Relaxed structures from a DFT study of perovskite BaZrO3; (111) film at -2% biaxial strain

They can include metastable forms, forms that only their symmetry keeps from distorting, and reference structures, such as a clean host or a free molecule. Many lattices were held, and may come from another functional. Learned potentials proposed many of the starting structures, and made any amorphous part.

A crystal, started in the perovskite structure (BaZrO3), relaxed in PBEsol while clamped as a (111) film:
{"group": "P-1", "cell": {"a": 5.79, "b": 5.79, "c": 5.922, "alpha": 61.01, "beta": 60.82, "gamma": 60.0}, "sites": [["Ba", "2i", 0.2514, 0.2487, 0.2486], ["O", "2i", 0.2297, 0.2707, 0.7664], ["O", "2i", 0.2459, 0.7909, 0.7103], ["O", "2i", 0.2752, 0.7302, 0.2255], ["Zr", "1a", 0, 0, 0], ["Zr", "1h", 0.5, 0.5, 0.5]]}

A crystal, started in the perovskite structure (BaZrO3), relaxed in r2SCAN+rVV10 while clamped as a (111) film:
{"group": "P-1", "cell": {"a": 5.812, "b": 5.812, "c": 5.946, "alpha": 60.89, "beta": 60.78, "gamma": 60.0}, "sites": [["Ba", "2i", 0.251, 0.2487, 0.2495], ["O", "2i", 0.2351, 0.2653, 0.7614], ["O", "2i", 0.2475, 0.7793, 0.7215], ["O", "2i", 0.2681, 0.7366, 0.2324], ["Zr", "1a", 0, 0, 0], ["Zr", "1h", 0.5, 0.5, 0.5]]}

A crystal, started in the perovskite structure (BaZrO3), relaxed in LDA while clamped as a (111) film:
{"group": "P-1", "cell": {"a": 5.746, "b": 5.746, "c": 5.878, "alpha": 61.08, "beta": 60.84, "gamma": 60.0}, "sites": [["Ba", "2i", 0.2516, 0.2487, 0.2483], ["O", "2i", 0.2282, 0.2724, 0.7687], ["O", "2i", 0.2456, 0.7948, 0.7066], ["O", "2i", 0.2771, 0.7279, 0.2237], ["Zr", "1a", 0, 0, 0], ["Zr", "1h", 0.5, 0.5, 0.5]]}
